Relaxed surfaces of CuZrMg2 (P4/mmm)

Miller indices refer to the conventional cell with roughly a = 3.2 Å, c = 7.6 Å. A slab's termination, or an adsorbate's site, needn't be the most stable one. Unless it was free, the lattice is the bulk crystal's, which may come from another functional.

A (001) slab (8 Cu, 16 Mg and 8 Zr atoms), relaxed in r2SCAN with the first 12 atoms held:
32
Lattice="4.3159 0 0 0 8.6365 0 0 0 28.7763" pbc="T T F"
Cu 0 0.008 11.542
Cu 2.158 2.151 11.542
Cu 0 4.326 11.542
Cu 2.158 6.47 11.542
Mg 0 2.164 13.192
Mg 2.158 4.313 13.192
Mg 0 6.482 13.192
Mg 2.158 8.632 13.192
Zr 0 0.023 15.585
Zr 2.158 2.137 15.585
Zr 0 4.341 15.585
Zr 2.158 6.455 15.585
Zr 0 0.026 7.573
Zr 2.158 2.133 7.573
Zr 0 4.344 7.573
Zr 2.158 6.451 7.573
Mg 0 2.164 9.909
Mg 2.158 4.313 9.909
Mg 0 6.483 9.909
Mg 2.158 8.631 9.909
Mg 0 2.163 17.981
Mg 2.158 4.315 17.981
Mg 0 6.481 17.981
Mg 2.158 8.633 17.981
Cu 0 0.002 19.662
Cu 2.158 2.157 19.662
Cu 0 4.32 19.662
Cu 2.158 6.475 19.662
Mg 2.158 -0.001 21.216
Mg 0 2.16 21.216
Mg 2.158 4.318 21.216
Mg 0 6.478 21.216

A (116) slab (12 Cu, 24 Mg and 12 Zr atoms, net moment 2.2 μB), relaxed in r2SCAN with the first 20 atoms held:
48
Lattice="4.3159 0 0 0 15.2705 0 0 0 28.9588" pbc="T T F"
Mg 0 10.036 12.072
Cu 0 7.333 12.33
Zr 2.158 14.943 12.314
Mg 0 4.626 12.585
Mg 2.158 11.859 13.21
Zr 0 1.542 13.481
Cu 2.158 9.152 13.465
Mg 2.158 6.449 13.722
Mg 0 13.699 14.359
Zr 2.158 3.336 14.6
Cu 0 10.997 14.616
Mg 0 8.29 14.871
Mg 2.158 0.252 15.496
Zr 0 5.206 15.767
Cu 2.158 12.815 15.751
Mg 2.158 10.113 16.009
Mg 0 2.092 16.645
Zr 2.158 6.999 16.886
Cu 0 14.66 16.902
Mg 0 11.953 17.157
Mg 0 2.6 7.587
Mg 0 12.507 8.019
Cu 0 0.065 8.098
Mg 2.158 4.431 8.684
Cu 2.158 1.665 8.784
Zr 0 9.547 9.005
Mg 2.158 14.348 9.168
Mg 0 6.341 9.829
Cu 0 3.723 10.042
Zr 2.158 11.235 10.014
Mg 0 1.002 10.414
Mg 2.158 8.186 10.907
Zr 0 13.087 11.088
Cu 2.158 5.457 11.171
Mg 2.158 2.772 11.427
Mg 2.158 3.854 17.668
Cu 2.158 1.129 18.046
Zr 0 8.888 18.046
Mg 2.158 13.755 18.237
Mg 0 5.789 18.928
Zr 2.158 10.806 19.076
Cu 0 3.166 19.267
Mg 0 0.273 19.483
Cu 2.158 4.724 19.994
Mg 2.158 7.693 20.018
Zr 0 12.317 20.354
Mg 2.158 2.152 20.536
Zr 2.158 14.068 21.211

A (116) slab (12 Cu, 24 Mg and 12 Zr atoms), relaxed in r2SCAN:
48
Lattice="4.3159 0 0 0 15.2705 0 0 0 28.0916" pbc="T T F"
Mg 2.158 0.668 7.603
Zr 0 7.023 7.978
Mg 2.158 10.421 8.037
Cu 2.158 13.392 8.158
Mg 0 2.542 8.597
Cu 0 15.007 8.782
Zr 2.158 7.643 9.211
Mg 0 12.424 9.168
Mg 2.158 4.62 9.542
Cu 2.158 1.985 10.009
Zr 0 9.378 10.129
Mg 2.158 14.466 10.419
Mg 0 6.293 10.988
Cu 0 3.601 11.078
Zr 2.158 11.303 11.075
Mg 0 0.957 11.399
Cu 2.158 5.49 12.244
Mg 2.158 8.223 12.198
Zr 0 13.17 12.346
Mg 2.158 2.809 12.551
Mg 0 10.089 13.258
Cu 0 7.351 13.422
Zr 2.158 14.964 13.496
Mg 0 4.626 13.697
Mg 2.158 11.878 14.388
Zr 0 1.538 14.588
Cu 2.158 9.152 14.661
Mg 2.158 6.413 14.827
Mg 0 13.694 15.534
Zr 2.158 3.334 15.74
Cu 0 11.013 15.841
Mg 0 8.279 15.885
Mg 2.158 0.274 16.685
Zr 0 5.197 17.016
Cu 2.158 12.9 17.007
Mg 2.158 10.208 17.095
Mg 0 2.034 17.665
Zr 2.158 7.124 17.952
Cu 0 14.514 18.076
Mg 0 11.88 18.541
Mg 2.158 4.08 18.918
Zr 0 8.856 18.874
Cu 2.158 1.497 19.303
Mg 2.158 13.96 19.487
Cu 0 3.112 19.925
Mg 0 6.081 20.052
Zr 2.158 9.479 20.101
Mg 0 0.563 20.48
